Relaxed structures from a DFT study of gaseous GeH(SiH3); name: hydrido(silyl)germanium

They can include metastable forms and fragments. An ion may have rearranged or come apart. Learned potentials proposed many of the starting structures.

The neutral form of GeH(SiH3) (1 Ge, 4 H and 1 Si atoms, singlet), relaxed in ωB97X-D3(BJ):
6
pbc="F F F"
Ge -0.583 1.116 -1.44
H 0.799 0.6 -2.023
Si -0.141 -0.201 0.551
H -0.047 -1.635 0.159
H 1.159 0.202 1.154
H -1.188 -0.083 1.599

The cation of GeH(SiH3) (1 Ge, 4 H and 1 Si atoms, charge +1, doublet), relaxed in ωB97X-D3(BJ):
6
pbc="F F F"
Ge -1.465 1.319 -0.802
H 0.226 0.339 -1.167
Si 0.376 -0.342 0.206
H 0.187 -1.791 0.067
H 1.566 0.179 0.891
H -0.891 0.296 0.805

The anion of GeH(SiH3) (1 Ge, 4 H and 1 Si atoms, charge -1, doublet), relaxed in ωB97X-D3(BJ):
6
pbc="F F F"
Ge -0.642 1.205 -1.399
H 0.693 0.699 -2.141
Si -0.107 -0.192 0.484
H 0.024 -1.676 0.236
H 1.169 0.108 1.234
H -1.138 -0.144 1.585
